Relaxed structures: Pnma Mg2SiO4(100) on Pmc21 ScAlN2(100) [wurtzite (11-20)]

1 cell of Mg2SiO4(100) on 1 of ScAlN2(100), with [001] along [001]; the film is strained by +4.1% and −0.4% in the plane and −0.9% along its normal. The learned potential PET-MAD placed the film on the substrate, for up to three pairs of terminations. DFT then relaxed up to 6 Å on each side of the interface, with the rest of the substrate held and the rest of the film rigid, and the same atoms of each slab alone.

The interface (12 Al, 16 Mg, 24 N, 32 O, 12 Sc and 8 Si atoms), relaxed in r2SCAN+rVV10:
104
Lattice="4.9339 0 0 0 5.9155 0 0 0 53.76" pbc="T T F"
N 1.918 2.082 7.341
N 4.385 3.836 7.341
Al 0.166 2.229 7.649
Al 2.633 3.689 7.65
Sc 2.455 1.004 8.958
N 4.599 1.103 9.044
N 2.132 4.816 9.044
Sc 4.923 4.914 8.959
N 1.971 2.114 10.647
N 4.437 3.802 10.647
Al 0.088 2.025 10.699
Al 2.554 3.891 10.698
Sc 2.464 1.038 12.326
N 4.626 1.085 12.326
N 2.159 4.83 12.326
Sc 4.931 4.878 12.326
Al 0.092 2.013 13.987
N 1.97 2.132 13.987
N 4.437 3.784 13.987
Al 2.559 3.903 13.987
Sc 2.464 1.038 15.648
N 4.626 1.085 15.648
N 2.159 4.83 15.648
Sc 4.931 4.878 15.648
Al 0.092 2.013 17.309
N 1.97 2.132 17.309
N 4.437 3.784 17.309
Al 2.559 3.903 17.309
Sc 2.464 1.038 18.97
N 4.626 1.085 18.97
N 2.159 4.83 18.97
Sc 4.931 4.878 18.97
Al 0.092 2.013 20.63
N 1.97 2.132 20.63
N 4.437 3.784 20.63
Al 2.559 3.903 20.63
Sc 2.458 0.968 22.25
N 4.609 1.015 22.171
N 2.141 4.763 22.339
Sc 4.891 4.819 22.371
Al 0.072 1.852 23.84
N 1.948 1.974 23.977
N 4.401 3.612 24.02
Al 2.514 3.758 23.962
N 4.516 0.633 25.14
Sc 2.534 0.804 25.548
N 2.047 4.611 25.633
Sc 4.846 4.723 25.681
Mg 2.46 3.627 27.363
O 3.134 1.771 27.51
O 3.677 5.08 27.944
Si 2.897 0.516 28.523
O 1.306 0.444 28.791
O 1.418 3.485 29.033
Mg 0.082 4.987 29.52
Mg 0.229 1.952 29.625
O 3.706 0.664 29.971
O 3.854 3.51 30.434
Si 2.226 3.521 30.502
O 1.509 2.231 31.227
O 1.513 4.808 31.214
Mg 2.58 0.568 31.751
Mg 0.096 3.532 32.323
O 3.974 1.855 32.905
O 3.977 5.203 32.907
O 1.42 0.572 33.648
Si 4.719 0.572 33.614
O 1.244 3.53 33.997
Mg 2.61 5.008 34.549
Mg 2.609 2.05 34.552
O 3.975 0.573 35.103
Si 0.5 3.53 35.486
O 3.799 3.53 35.452
O 1.243 2.246 36.194
O 1.243 4.813 36.196
Mg 0.184 0.572 36.792
Mg 2.65 3.53 37.319
O 3.711 1.856 37.915
O 3.709 5.203 37.916
Si 2.967 0.573 38.624
O 1.332 0.572 38.658
O 1.508 3.53 39.007
Mg 0.143 2.05 39.561
Mg 0.143 5.009 39.559
O 3.711 0.572 40.112
Si 2.252 3.53 40.496
O 3.887 3.53 40.462
O 1.509 2.246 41.204
O 1.509 4.813 41.205
Mg 2.559 0.573 41.801
Mg 0.13 3.53 42.363
O 3.981 1.863 42.895
O 3.982 5.196 42.897
Si 4.709 0.573 43.58
O 1.399 0.573 43.699
O 1.317 3.53 44.047
Mg 2.654 2.1 44.603
Mg 2.653 4.962 44.604
O 3.928 0.574 45.079
O 3.891 3.53 45.378
Si 0.557 3.532 45.541
O 1.218 2.206 46.225
O 1.217 4.859 46.224
Mg 0.346 0.575 46.424

The strained slab of Pnma Mg2SiO4(100) alone (16 Mg, 32 O and 8 Si atoms), relaxed in r2SCAN+rVV10:
56
Lattice="4.9339 0 0 0 5.9155 0 0 0 32" pbc="T T F"
Mg 2.854 3.538 6.657
O 3.717 1.903 6.82
O 3.717 5.172 6.82
Si 3.053 0.58 7.508
O 1.45 0.58 7.662
O 1.48 3.538 7.971
Mg 0.213 2.007 8.447
Mg 0.213 5.068 8.447
O 3.81 0.58 9.001
O 3.882 3.538 9.348
Si 2.258 3.538 9.474
O 1.535 2.243 10.152
O 1.535 4.832 10.153
Mg 2.623 0.58 10.697
Mg 0.115 3.537 11.259
O 3.998 1.863 11.849
O 4.001 5.211 11.852
O 1.444 0.58 12.593
Si 4.743 0.58 12.559
O 1.268 3.538 12.942
Mg 2.633 2.058 13.496
Mg 2.634 5.016 13.493
O 3.999 0.581 14.048
Si 0.524 3.538 14.431
O 3.823 3.538 14.397
O 1.267 2.254 15.139
O 1.267 4.821 15.14
Mg 0.208 0.58 15.736
Mg 2.674 3.538 16.263
O 3.735 1.864 16.86
O 3.733 5.211 16.861
O 1.356 0.58 17.602
Si 2.991 0.581 17.569
O 1.532 3.538 17.952
Mg 0.167 2.058 18.506
Mg 0.167 5.017 18.503
O 3.735 0.58 19.057
Si 2.276 3.538 19.44
O 3.911 3.538 19.407
O 1.533 2.254 20.148
O 1.533 4.821 20.149
Mg 2.583 0.581 20.746
Mg 0.154 3.538 21.307
O 4.005 1.871 21.84
O 4.006 5.204 21.842
Si 4.733 0.581 22.524
O 1.423 0.581 22.644
O 1.341 3.538 22.991
Mg 2.678 2.108 23.548
Mg 2.677 4.97 23.548
O 3.952 0.582 24.024
O 3.915 3.538 24.322
Si 0.581 3.54 24.486
O 1.242 2.214 25.17
O 1.241 4.867 25.169
Mg 0.37 0.583 25.369

The interface (12 Al, 16 Mg, 24 N, 32 O, 12 Sc and 8 Si atoms), relaxed in r2SCAN+rVV10:
104
Lattice="4.9339 0 0 0 5.9155 0 0 0 53.76" pbc="T T F"
Sc 2.434 1.011 7.286
Sc 4.901 4.91 7.288
N 4.542 0.983 7.422
N 2.078 4.938 7.422
N 1.951 2.125 8.924
N 4.422 3.794 8.924
Al 0.052 1.985 8.966
Al 2.521 3.933 8.966
Sc 2.454 1.039 10.627
Sc 4.924 4.878 10.629
N 4.621 1.086 10.653
N 2.154 4.832 10.653
Al 0.092 2.013 12.291
N 1.97 2.132 12.291
N 4.437 3.784 12.291
Al 2.559 3.903 12.291
Sc 2.464 1.038 13.951
N 4.626 1.085 13.951
N 2.159 4.83 13.951
Sc 4.931 4.878 13.951
Al 0.092 2.013 15.612
N 1.97 2.132 15.612
N 4.437 3.784 15.612
Al 2.559 3.903 15.612
Sc 2.464 1.038 17.273
N 4.626 1.085 17.273
N 2.159 4.83 17.273
Sc 4.931 4.878 17.273
Al 0.092 2.013 18.934
N 1.97 2.132 18.934
N 4.437 3.784 18.934
Al 2.559 3.903 18.934
Sc 2.464 1.038 20.595
N 4.626 1.085 20.595
N 2.159 4.83 20.595
Sc 4.931 4.878 20.595
Al 0.095 2.035 22.189
N 1.974 2.123 22.263
N 4.45 3.808 22.27
Al 2.562 3.903 22.278
N 4.585 1.084 23.799
Sc 2.465 1.003 23.943
N 2.151 4.826 23.959
Sc 4.92 4.911 23.969
Al 0.15 2.234 25.121
N 4.427 3.801 25.549
N 1.886 2.098 25.555
Al 2.615 3.842 25.583
O 2.362 4.053 27.434
Mg 1.788 2.169 27.561
O 2.777 0.654 28.086
Si 2.038 5.208 28.551
O 0.458 5.208 28.852
O 0.614 2.223 29.115
Mg 4.183 0.688 29.55
Mg 4.353 3.735 29.725
O 2.846 4.956 29.996
O 3.036 2.156 30.518
Si 1.406 2.145 30.591
O 0.687 0.848 31.273
O 0.684 3.426 31.326
Mg 1.76 5.092 31.808
Mg 4.202 2.126 32.394
O 3.147 0.456 32.972
O 3.149 3.804 32.974
O 0.592 5.088 33.715
Si 3.891 5.089 33.681
O 0.417 2.131 34.065
Mg 1.782 0.651 34.619
Mg 1.783 3.609 34.616
O 3.148 5.089 35.17
O 2.972 2.131 35.519
Si 4.607 2.131 35.553
O 0.416 0.847 36.261
O 0.415 3.414 36.263
Mg 4.29 5.088 36.859
Mg 1.823 2.131 37.386
O 2.884 0.457 37.982
O 2.882 3.804 37.983
O 0.505 5.089 38.725
Si 2.14 5.089 38.691
O 0.681 2.131 39.074
Mg 4.25 0.651 39.628
Mg 4.249 3.61 39.626
O 2.883 5.089 40.179
O 3.059 2.131 40.529
Si 1.424 2.131 40.563
O 0.682 0.847 41.271
O 0.682 3.414 41.272
Mg 1.732 5.089 41.868
Mg 4.236 2.131 42.43
O 3.154 0.464 42.962
O 3.155 3.797 42.964
Si 3.881 5.089 43.647
O 0.571 5.089 43.766
O 0.49 2.131 44.114
Mg 1.826 0.701 44.67
Mg 1.826 3.563 44.671
O 3.1 5.09 45.146
O 3.064 2.131 45.445
Si 4.664 2.133 45.608
O 0.391 0.807 46.292
O 0.39 3.46 46.291
Mg 4.453 5.091 46.491
